Relaxed structures: Fm-3m Cu(111) on C2/m In2Si2O7(110)

9 cells of Cu(111) on 2 of In2Si2O7(110), with [1-32] along [1-12]; the film is strained by +3.4% and −1.2% in the plane and −0.5% along its normal. The learned potential PET-MAD placed the film on the substrate, for up to three pairs of terminations. DFT then relaxed up to 6 Å on each side of the interface, with the rest of the substrate held and the rest of the film rigid, and the same atoms of each slab alone.

The interface (Cu54In16O56Si16), relaxed in r2SCAN+rVV10:
142
Lattice="3.9699 5.3919 0 -5.4384 5.3919 0 0 0 44.8" pbc="T T F"
O -0.419 2.636 6.534
O -1.153 8.028 6.534
O -2.793 5.769 6.756
O 1.911 5.769 6.756
In -3.733 4 7.22
In 0.971 4 7.22
Si -1.315 1.642 7.473
Si -2.049 7.034 7.473
O -2.417 2.641 8.227
O -3.151 8.033 8.227
O -0.352 1.056 8.655
O -1.087 6.448 8.655
O 0.311 4.264 9.18
O -0.423 9.656 9.18
Si -5.269 5.473 9.835
Si -0.565 5.473 9.835
In -2.938 2.989 10.292
In 1.766 2.989 10.292
O -1.833 4.825 10.621
O 2.871 4.825 10.621
O -4.372 6.442 10.796
O 0.332 6.442 10.796
O -1.518 2.233 11.845
O -2.252 7.625 11.845
O 0.599 3.912 11.852
O -0.136 9.304 11.852
In -2.937 5.667 12.28
In 1.767 5.667 12.28
Si -0.596 3.252 12.73
Si -1.33 8.644 12.73
O -1.518 4.385 13.463
O 3.186 4.385 13.463
O 0.149 2.394 13.872
O -0.585 7.785 13.872
O -3.622 5.794 14.282
O 1.082 5.794 14.282
Si 0.894 1.535 15.014
Si 0.16 6.927 15.014
In -2.203 4.512 15.465
In 2.501 4.512 15.465
O -0.3 0.875 15.893
O 1.817 2.554 15.9
O -1.034 6.267 15.893
O 1.082 7.946 15.9
O -0.784 3.732 17.025
O -3.371 5.412 17.031
O 1.333 5.412 17.031
O -1.518 9.124 17.025
In -1.468 1.774 17.459
In -2.203 7.166 17.459
Si -4.566 4.751 17.91
Si 0.138 4.751 17.91
O -0.049 0.493 18.642
O -0.784 5.885 18.642
O -3.821 3.893 19.052
O 0.883 3.893 19.052
O -2.888 7.293 19.461
O 1.817 7.293 19.461
Si 1.629 3.034 20.194
Si 0.894 8.426 20.194
In -1.468 6.011 20.644
In 3.236 6.011 20.644
O 0.434 2.374 21.073
O -2.153 4.053 21.079
O 2.551 4.053 21.079
O -0.3 7.766 21.073
O -4.751 5.265 22.152
O -0.086 5.275 22.185
O -2.616 6.903 22.265
O 2.11 6.857 22.278
In -0.724 3.285 22.626
In -1.43 8.683 22.603
Si -3.869 6.275 23.092
Si 0.85 6.25 23.111
O 0.657 2.022 23.831
O 0.042 7.48 23.815
O 1.407 5.232 24.248
O -3.264 5.316 24.247
O -1.386 3.527 24.622
O -2.048 8.892 24.584
Si 2.348 4.505 25.328
Si -2.214 4.754 25.325
In -0.146 2.229 25.845
In -0.599 7.853 25.83
O -1.223 5.832 25.969
O 3.183 5.578 26.199
O 1.465 3.605 26.363
O -3.121 4.133 26.534
Cu -1.172 6.058 28.077
Cu -3.015 7.879 28.13
Cu -1.896 3.611 28.157
Cu 0.631 4.291 28.155
Cu 3.199 4.937 28.172
Cu -3.728 5.455 28.151
Cu 1.309 6.697 28.239
Cu -0.564 8.417 28.329
Cu -0.109 1.92 28.387
Cu -0.781 4.633 30.147
Cu -2.599 6.44 30.143
Cu -3.32 4.035 30.218
Cu 1.745 5.244 30.197
Cu -5.106 5.828 30.241
Cu -0.094 7.007 30.246
Cu -1.924 8.866 30.238
Cu -1.548 2.258 30.281
Cu 1.056 2.864 30.261
Cu -2.182 5.027 32.235
Cu -0.382 3.229 32.261
Cu 2.147 3.835 32.281
Cu 0.336 5.612 32.259
Cu 2.875 6.221 32.262
Cu -3.993 6.817 32.26
Cu -1.488 7.42 32.251
Cu 1.035 8.018 32.277
Cu -0.75 9.811 32.271
Cu 0.036 1.789 34.296
Cu -1.777 3.586 34.296
Cu 0.755 4.185 34.296
Cu 3.287 4.784 34.296
Cu -3.59 5.383 34.296
Cu -1.058 5.982 34.296
Cu 1.474 6.581 34.296
Cu -2.871 7.78 34.296
Cu -0.339 8.379 34.296
Cu -1.382 2.168 36.313
Cu 1.15 2.767 36.313
Cu -3.195 3.965 36.313
Cu -0.663 4.564 36.313
Cu 1.869 5.163 36.313
Cu -5.008 5.763 36.313
Cu -2.476 6.362 36.313
Cu 0.056 6.961 36.313
Cu -1.757 8.758 36.313
Cu -0.275 3.14 38.32
Cu 2.257 3.739 38.32
Cu -2.087 4.937 38.32
Cu 0.444 5.536 38.32
Cu 2.976 6.135 38.32
Cu -3.9 6.734 38.32
Cu -1.368 7.333 38.32
Cu 1.163 7.933 38.32
Cu -0.649 9.73 38.32

The strained slab of Fm-3m Cu(111) alone (Cu54), relaxed in r2SCAN+rVV10:
54
Lattice="3.9699 5.3919 0 -5.4384 5.3919 0 0 0 24" pbc="T T F"
Cu -0.13 1.886 6.938
Cu -1.943 3.684 6.938
Cu 0.589 4.282 6.938
Cu 3.12 4.881 6.938
Cu -3.756 5.481 6.938
Cu -1.223 6.08 6.938
Cu 1.309 6.679 6.938
Cu -3.036 7.877 6.937
Cu -0.504 8.477 6.938
Cu 0.266 0.448 8.947
Cu -1.547 2.246 8.948
Cu 0.985 2.845 8.947
Cu -3.36 4.044 8.948
Cu -0.828 4.643 8.948
Cu 1.704 5.241 8.948
Cu -2.64 6.44 8.947
Cu -0.108 7.039 8.948
Cu -1.922 8.836 8.948
Cu -0.421 3.218 10.982
Cu 2.11 3.817 10.982
Cu -2.234 5.016 10.983
Cu 0.297 5.615 10.983
Cu 2.829 6.214 10.983
Cu -4.047 6.813 10.982
Cu -1.515 7.412 10.982
Cu 1.017 8.011 10.982
Cu -0.797 9.808 10.983
Cu -0.019 1.776 13.012
Cu -1.831 3.573 13.012
Cu 0.7 4.172 13.012
Cu 3.232 4.771 13.012
Cu -3.644 5.371 13.012
Cu -1.112 5.97 13.012
Cu 1.419 6.569 13.012
Cu -2.925 7.767 13.012
Cu -0.393 8.366 13.012
Cu -1.437 2.155 15.029
Cu 1.095 2.754 15.029
Cu -3.25 3.953 15.029
Cu -0.718 4.552 15.029
Cu 1.814 5.151 15.029
Cu -5.062 5.75 15.029
Cu -2.531 6.349 15.029
Cu 0.001 6.948 15.029
Cu -1.812 8.745 15.029
Cu -0.329 3.127 17.036
Cu 2.203 3.726 17.036
Cu -2.142 4.924 17.036
Cu 0.39 5.523 17.036
Cu 2.922 6.122 17.036
Cu -3.955 6.722 17.036
Cu -1.423 7.321 17.036
Cu 1.109 7.92 17.036
Cu -0.704 9.717 17.036
